Relaxed structures from a DFT study of Rh(MeCp) adsorbed on Rh(211)

They can include metastable forms and reference structures, such as a clean host or a free molecule. Learned potentials proposed many of the starting structures, and made any amorphous part.

A slab (C6H7Rh73), relaxed in rev-vdW-DF2 with the first 36 atoms held:
86
Lattice="10.4379 0 0 -2.0876 10.227 0 0 0 25" pbc="T T F"
Rh 9.394 0.852 6
Rh 7.307 2.557 6
Rh 5.219 4.261 6
Rh 3.131 5.966 6
Rh 1.044 7.67 6
Rh -1.044 9.375 6
Rh 3.479 0 6.778
Rh 1.392 1.704 6.778
Rh -0.696 3.409 6.778
Rh 7.654 5.114 6.778
Rh 5.567 6.818 6.778
Rh 3.479 8.523 6.778
Rh 5.915 0.852 7.556
Rh 3.827 2.557 7.556
Rh 1.74 4.261 7.556
Rh -0.348 5.966 7.556
Rh 8.002 7.67 7.556
Rh 5.915 9.375 7.556
Rh 0 0 8.334
Rh 8.35 1.704 8.334
Rh 6.263 3.409 8.334
Rh 4.175 5.114 8.334
Rh 2.088 6.818 8.334
Rh 0 8.523 8.334
Rh 2.436 0.852 9.112
Rh 0.348 2.557 9.112
Rh 8.698 4.261 9.112
Rh 6.611 5.966 9.112
Rh 4.523 7.67 9.112
Rh 2.436 9.375 9.112
Rh 6.959 0 9.89
Rh 4.871 1.704 9.89
Rh 2.783 3.409 9.89
Rh 0.696 5.114 9.89
Rh -1.392 6.818 9.89
Rh 6.959 8.523 9.89
Rh 9.377 0.839 10.654
Rh 7.293 2.546 10.653
Rh 5.214 4.255 10.652
Rh 3.123 5.95 10.653
Rh 1.034 7.65 10.653
Rh -1.057 9.358 10.651
Rh 1.378 1.693 11.393
Rh 9.721 3.392 11.406
Rh 7.637 5.098 11.4
Rh 5.556 6.799 11.4
Rh 3.465 8.499 11.405
Rh 1.383 10.211 11.393
Rh 5.92 0.846 12.184
Rh 3.824 2.553 12.177
Rh 1.733 4.265 12.182
Rh -0.367 5.977 12.205
Rh 8.002 7.668 12.199
Rh 5.928 9.361 12.204
Rh 10.424 0.031 12.991
Rh 8.35 1.695 13.029
Rh 6.263 3.406 13.041
Rh 4.171 5.114 13.04
Rh 2.076 6.815 13.03
Rh 0.032 8.513 12.99
Rh 2.425 0.842 13.736
Rh 0.34 2.554 13.712
Rh 8.697 4.25 13.69
Rh 6.589 5.939 13.676
Rh 4.509 7.666 13.687
Rh 2.432 9.368 13.711
Rh 4.831 1.662 14.414
Rh 2.746 3.365 14.414
Rh 0.674 5.061 14.421
Rh 4.823 10.2 14.422
Rh 9.031 6.767 14.567
Rh 6.907 8.502 14.559
Rh -1.059 9.363 15.128
C 7.909 6.443 16.419
C 6.758 7.369 16.415
H 7.795 5.37 16.579
H 5.733 7.026 16.57
C -1.36 7.201 16.762
C 7.226 8.684 16.767
C -1.75 8.604 16.947
H 5.346 9.719 17.032
H 8.871 0.548 17.096
H -0.434 6.782 17.153
C 6.396 9.781 17.365
H -1.23 9.258 17.659
H 6.399 9.703 18.468

A slab (C6H7Rh73), relaxed in rev-vdW-DF2 with the first 36 atoms held:
86
Lattice="10.4379 0 0 -2.0876 10.227 0 0 0 25" pbc="T T F"
Rh 9.394 0.852 6
Rh 7.307 2.557 6
Rh 5.219 4.261 6
Rh 3.131 5.966 6
Rh 1.044 7.67 6
Rh -1.044 9.375 6
Rh 3.479 0 6.778
Rh 1.392 1.704 6.778
Rh -0.696 3.409 6.778
Rh 7.654 5.114 6.778
Rh 5.567 6.818 6.778
Rh 3.479 8.523 6.778
Rh 5.915 0.852 7.556
Rh 3.827 2.557 7.556
Rh 1.74 4.261 7.556
Rh -0.348 5.966 7.556
Rh 8.002 7.67 7.556
Rh 5.915 9.375 7.556
Rh 0 0 8.334
Rh 8.35 1.704 8.334
Rh 6.263 3.409 8.334
Rh 4.175 5.114 8.334
Rh 2.088 6.818 8.334
Rh 0 8.523 8.334
Rh 2.436 0.852 9.112
Rh 0.348 2.557 9.112
Rh 8.698 4.261 9.112
Rh 6.611 5.966 9.112
Rh 4.523 7.67 9.112
Rh 2.436 9.375 9.112
Rh 6.959 0 9.89
Rh 4.871 1.704 9.89
Rh 2.783 3.409 9.89
Rh 0.696 5.114 9.89
Rh -1.392 6.818 9.89
Rh 6.959 8.523 9.89
Rh 3.113 5.957 10.642
Rh 9.387 0.835 10.655
Rh 7.302 2.535 10.65
Rh 5.208 4.246 10.654
Rh 1.03 7.66 10.655
Rh -1.049 9.367 10.653
Rh 1.38 1.683 11.405
Rh 9.732 3.386 11.409
Rh 7.644 5.095 11.398
Rh 5.551 6.8 11.401
Rh 3.46 8.504 11.406
Rh 1.376 10.212 11.4
Rh 5.9 0.86 12.202
Rh 3.824 2.553 12.188
Rh 1.75 4.251 12.189
Rh -0.345 5.961 12.183
Rh 7.997 7.664 12.181
Rh 5.905 9.38 12.192
Rh 0.001 0.003 13.044
Rh 8.348 1.707 13.027
Rh 6.283 3.395 12.981
Rh 4.15 5.136 12.99
Rh 2.085 6.809 13.031
Rh 0.001 8.523 13.044
Rh 2.424 0.839 13.687
Rh 0.356 2.558 13.699
Rh 8.699 4.25 13.715
Rh 6.596 5.943 13.747
Rh 4.516 7.66 13.71
Rh 2.431 9.361 13.688
Rh 0.66 5.082 14.42
Rh 9.011 6.769 14.416
Rh 6.928 8.466 14.414
Rh 4.866 10.181 14.426
Rh 2.784 3.409 14.517
Rh 4.872 1.656 14.563
Rh 5.261 4.231 15.185
H 3.259 0.522 16.527
C 3.75 1.493 16.451
C 3.019 2.769 16.553
H 7.118 0.81 16.702
C 5.144 1.717 16.737
H 1.983 2.799 16.908
C 5.295 3.149 17.048
C 4.006 3.77 16.965
H 3.673 9.888 16.975
C 6.126 0.677 17.189
H 3.735 4.732 17.4
H 6.152 3.542 17.602
H 6.311 0.75 18.277

A slab (C6H7Rh73), relaxed in rev-vdW-DF2 with the first 36 atoms held:
86
Lattice="10.4379 0 0 -2.0876 10.227 0 0 0 25" pbc="T T F"
Rh 9.394 0.852 6
Rh 7.307 2.557 6
Rh 5.219 4.261 6
Rh 3.131 5.966 6
Rh 1.044 7.67 6
Rh -1.044 9.375 6
Rh 3.479 0 6.778
Rh 1.392 1.704 6.778
Rh -0.696 3.409 6.778
Rh 7.654 5.114 6.778
Rh 5.567 6.818 6.778
Rh 3.479 8.523 6.778
Rh 5.915 0.852 7.556
Rh 3.827 2.557 7.556
Rh 1.74 4.261 7.556
Rh -0.348 5.966 7.556
Rh 8.002 7.67 7.556
Rh 5.915 9.375 7.556
Rh 0 0 8.334
Rh 8.35 1.704 8.334
Rh 6.263 3.409 8.334
Rh 4.175 5.114 8.334
Rh 2.088 6.818 8.334
Rh 0 8.523 8.334
Rh 2.436 0.852 9.112
Rh 0.348 2.557 9.112
Rh 8.698 4.261 9.112
Rh 6.611 5.966 9.112
Rh 4.523 7.67 9.112
Rh 2.436 9.375 9.112
Rh 6.959 0 9.89
Rh 4.871 1.704 9.89
Rh 2.783 3.409 9.89
Rh 0.696 5.114 9.89
Rh -1.392 6.818 9.89
Rh 6.959 8.523 9.89
Rh 9.386 0.837 10.653
Rh 7.296 2.537 10.654
Rh 5.205 4.244 10.652
Rh 3.114 5.952 10.653
Rh 1.031 7.659 10.652
Rh -1.048 9.368 10.651
Rh 1.381 1.685 11.399
Rh 9.728 3.385 11.405
Rh 7.645 5.098 11.393
Rh 5.554 6.807 11.393
Rh 3.459 8.505 11.405
Rh 1.376 10.212 11.399
Rh 5.897 0.863 12.205
Rh 3.824 2.556 12.206
Rh 1.755 4.246 12.206
Rh -0.343 5.96 12.182
Rh 8 7.667 12.177
Rh 5.909 9.379 12.182
Rh 10.435 0 13.038
Rh 8.339 1.701 13.03
Rh 6.294 3.4 12.991
Rh 4.161 5.146 12.987
Rh 2.087 6.807 13.029
Rh 0.001 8.518 13.041
Rh 2.416 0.824 13.672
Rh 0.336 2.557 13.685
Rh 8.696 4.255 13.712
Rh 6.601 5.954 13.737
Rh 4.517 7.668 13.711
Rh 2.435 9.362 13.689
Rh 0.649 5.086 14.421
Rh 9.009 6.774 14.415
Rh 6.923 8.478 14.414
Rh 4.852 10.174 14.421
Rh 4.854 1.647 14.568
Rh 2.727 3.38 14.581
Rh 5.2 4.244 15.124
H 0.899 0.908 16.227
C 3.747 1.317 16.425
C 2.589 2.247 16.461
H 3.62 0.245 16.588
H 0.464 2.555 16.747
C 1.218 1.762 16.848
C 4.933 2.054 16.757
C 3.114 3.552 16.769
C 4.567 3.462 16.95
H 5.856 1.617 17.136
H 2.516 4.375 17.164
H 5.108 4.113 17.649
H 1.229 1.425 17.902

A slab (C6H7Rh73), relaxed in rev-vdW-DF2 with the first 36 atoms held:
86
Lattice="10.4379 0 0 -2.0876 10.227 0 0 0 25" pbc="T T F"
Rh 9.394 0.852 6
Rh 7.307 2.557 6
Rh 5.219 4.261 6
Rh 3.131 5.966 6
Rh 1.044 7.67 6
Rh -1.044 9.375 6
Rh 3.479 0 6.778
Rh 1.392 1.704 6.778
Rh -0.696 3.409 6.778
Rh 7.654 5.114 6.778
Rh 5.567 6.818 6.778
Rh 3.479 8.523 6.778
Rh 5.915 0.852 7.556
Rh 3.827 2.557 7.556
Rh 1.74 4.261 7.556
Rh -0.348 5.966 7.556
Rh 8.002 7.67 7.556
Rh 5.915 9.375 7.556
Rh 0 0 8.334
Rh 8.35 1.704 8.334
Rh 6.263 3.409 8.334
Rh 4.175 5.114 8.334
Rh 2.088 6.818 8.334
Rh 0 8.523 8.334
Rh 2.436 0.852 9.112
Rh 0.348 2.557 9.112
Rh 8.698 4.261 9.112
Rh 6.611 5.966 9.112
Rh 4.523 7.67 9.112
Rh 2.436 9.375 9.112
Rh 6.959 0 9.89
Rh 4.871 1.704 9.89
Rh 2.783 3.409 9.89
Rh 0.696 5.114 9.89
Rh -1.392 6.818 9.89
Rh 6.959 8.523 9.89
Rh 7.302 2.535 10.65
Rh 3.113 5.955 10.643
Rh 9.386 0.837 10.653
Rh 5.206 4.245 10.655
Rh 1.03 7.66 10.654
Rh -1.05 9.368 10.653
Rh 1.381 1.684 11.404
Rh 9.73 3.386 11.409
Rh 7.644 5.095 11.397
Rh 5.551 6.8 11.4
Rh 3.461 8.504 11.405
Rh 1.376 10.211 11.399
Rh 5.899 0.862 12.203
Rh 3.829 2.549 12.198
Rh 1.749 4.251 12.19
Rh -0.346 5.962 12.183
Rh 7.998 7.663 12.18
Rh 5.91 9.379 12.184
Rh -0.001 0.003 13.043
Rh 8.345 1.704 13.03
Rh 6.284 3.397 12.978
Rh 4.149 5.139 12.991
Rh 2.084 6.809 13.029
Rh 0.001 8.524 13.039
Rh 2.423 0.841 13.683
Rh 0.353 2.559 13.698
Rh 8.697 4.251 13.715
Rh 6.596 5.946 13.747
Rh 4.516 7.663 13.71
Rh 2.437 9.365 13.689
Rh 0.658 5.083 14.42
Rh 9.011 6.771 14.416
Rh 6.923 8.472 14.414
Rh 4.856 10.173 14.418
Rh 2.78 3.409 14.518
Rh 4.873 1.65 14.59
Rh 5.264 4.222 15.175
H 2.173 0.024 16.165
C 3.748 1.482 16.502
C 2.995 2.759 16.549
H 1.665 9.543 16.583
C 3.081 0.164 16.778
C 5.129 1.781 16.766
H 1.956 2.771 16.898
C 3.947 3.797 16.945
H 5.864 1.043 17.092
C 5.252 3.212 17.065
H 3.646 4.766 17.341
H 6.091 3.638 17.619
H 2.769 0.128 17.839

A slab (C6H7Rh73), relaxed in rev-vdW-DF2 with the first 36 atoms held:
86
Lattice="10.4379 0 0 -2.0876 10.227 0 0 0 25" pbc="T T F"
Rh 9.394 0.852 6
Rh 7.307 2.557 6
Rh 5.219 4.261 6
Rh 3.131 5.966 6
Rh 1.044 7.67 6
Rh -1.044 9.375 6
Rh 3.479 0 6.778
Rh 1.392 1.704 6.778
Rh -0.696 3.409 6.778
Rh 7.654 5.114 6.778
Rh 5.567 6.818 6.778
Rh 3.479 8.523 6.778
Rh 5.915 0.852 7.556
Rh 3.827 2.557 7.556
Rh 1.74 4.261 7.556
Rh -0.348 5.966 7.556
Rh 8.002 7.67 7.556
Rh 5.915 9.375 7.556
Rh 0 0 8.334
Rh 8.35 1.704 8.334
Rh 6.263 3.409 8.334
Rh 4.175 5.114 8.334
Rh 2.088 6.818 8.334
Rh 0 8.523 8.334
Rh 2.436 0.852 9.112
Rh 0.348 2.557 9.112
Rh 8.698 4.261 9.112
Rh 6.611 5.966 9.112
Rh 4.523 7.67 9.112
Rh 2.436 9.375 9.112
Rh 6.959 0 9.89
Rh 4.871 1.704 9.89
Rh 2.783 3.409 9.89
Rh 0.696 5.114 9.89
Rh -1.392 6.818 9.89
Rh 6.959 8.523 9.89
Rh 9.388 0.832 10.643
Rh 5.199 4.252 10.649
Rh 7.292 2.542 10.654
Rh 3.117 5.956 10.655
Rh 1.038 7.663 10.654
Rh -1.05 9.358 10.655
Rh 1.378 1.681 11.406
Rh 9.728 3.389 11.4
Rh 7.638 5.099 11.399
Rh 5.546 6.802 11.409
Rh 3.461 8.508 11.405
Rh 1.381 10.208 11.402
Rh 5.91 0.85 12.196
Rh 3.839 2.543 12.2
Rh 1.743 4.257 12.184
Rh -0.355 5.96 12.181
Rh 7.998 7.671 12.183
Rh 5.905 9.38 12.188
Rh 8.38 1.683 12.982
Rh 6.244 3.427 12.984
Rh 4.175 5.108 13.031
Rh 2.09 6.819 13.044
Rh 0.002 8.524 13.046
Rh 8.343 10.221 13.029
Rh 2.426 0.849 13.693
Rh 0.34 2.547 13.711
Rh 8.68 4.241 13.748
Rh 6.6 5.964 13.714
Rh 4.523 7.678 13.698
Rh 2.426 9.36 13.689
Rh 2.731 3.383 14.416
Rh 0.652 5.067 14.414
Rh 9.006 6.772 14.417
Rh 6.936 8.48 14.42
Rh 4.878 10.226 14.517
Rh 4.822 1.703 14.569
Rh 7.278 2.572 15.183
C 4.941 0.55 16.457
H 2.017 10.081 16.524
C 6.348 0.123 16.567
C 4.864 1.956 16.732
H 4.518 9.35 16.929
C 7.1 1.312 16.985
H 3.961 2.481 17.049
C 6.213 2.438 17.075
H 5.966 4.566 17.306
H 8.097 1.263 17.428
C 6.449 3.72 17.819
H 7.52 3.943 17.917
H 6.019 3.656 18.835
